Relaxed point defects in Zr2AlN (P63/mmc)

Each is one defect in a periodic cell, named by the atoms that it adds and removes. Nearby atoms may have rearranged, and its site needn't be the most stable one. Unless it was free, the lattice is the bulk crystal's, which may come from another functional.

One interstitial Ni atom (Al18N18NiZr36), relaxed in r2SCAN with the lattice free:
73
Lattice="4.8766 8.4466 0 4.8766 -8.4466 0 0 0 -14.3772" pbc="T T T"
N 4.878 2.828 -14.311
Zr 4.878 -4.685 -13.122
Zr 3.248 -1.862 -13.122
Zr 6.508 -1.862 -13.122
Zr 1.617 0.945 -13.119
Zr 4.878 0.937 -13.07
Zr 8.14 0.945 -13.119
Zr 3.241 3.774 -13.07
Zr 6.516 3.774 -13.07
Zr 4.878 6.594 -13.119
Al 4.878 -6.564 -10.793
Al 3.283 -3.724 -10.793
Al 6.474 -3.724 -10.793
Al 4.878 -0.96 -10.793
Al 1.621 -0.922 -10.793
Al 8.136 -0.922 -10.793
Al 3.205 1.862 -10.793
Al 6.552 1.862 -10.793
Al 4.878 4.761 -10.793
Zr 4.878 -4.685 -8.465
Zr 3.248 -1.862 -8.465
Zr 6.508 -1.862 -8.465
Zr 1.617 0.945 -8.467
Zr 4.878 0.937 -8.516
Zr 8.14 0.945 -8.467
Zr 3.241 3.774 -8.516
Zr 6.516 3.774 -8.516
Zr 4.878 6.594 -8.467
N 4.878 2.828 -7.276
N 4.878 -8.434 -7.17
N 3.258 -5.62 -7.205
N 6.498 -5.62 -7.205
N 1.629 -2.797 -7.205
N 4.878 -2.803 -7.193
N 8.128 -2.797 -7.205
N 3.248 0.009 -7.205
N 6.508 0.009 -7.205
Zr 3.281 1.906 -5.988
Zr 6.475 1.906 -5.988
Zr 4.878 4.673 -5.988
Zr 4.878 -6.576 -5.865
Zr 3.241 -3.748 -5.919
Zr 6.516 -3.748 -5.919
Zr 1.611 -0.916 -5.865
Zr 4.878 -0.912 -5.919
Zr 8.146 -0.916 -5.865
Ni 4.878 -8.434 -3.605
Al 4.878 -4.572 -3.605
Al 3.346 -1.918 -3.605
Al 6.411 -1.918 -3.605
Al 4.878 0.988 -3.605
Al 1.965 1.147 -3.605
Al 7.791 1.147 -3.605
Al 3.284 3.749 -3.605
Al 6.472 3.749 -3.605
Al 4.878 6.192 -3.605
Zr 4.878 -6.576 -1.344
Zr 3.241 -3.748 -1.291
Zr 6.516 -3.748 -1.291
Zr 1.611 -0.916 -1.344
Zr 4.878 -0.912 -1.291
Zr 8.146 -0.916 -1.344
Zr 3.281 1.906 -1.221
Zr 6.475 1.906 -1.221
Zr 4.878 4.673 -1.221
N 4.878 -8.434 -0.039
N 3.258 -5.62 -0.005
N 6.498 -5.62 -0.005
N 1.629 -2.797 -0.005
N 4.878 -2.803 -0.016
N 8.128 -2.797 -0.005
N 3.248 0.009 -0.005
N 6.508 0.009 -0.005
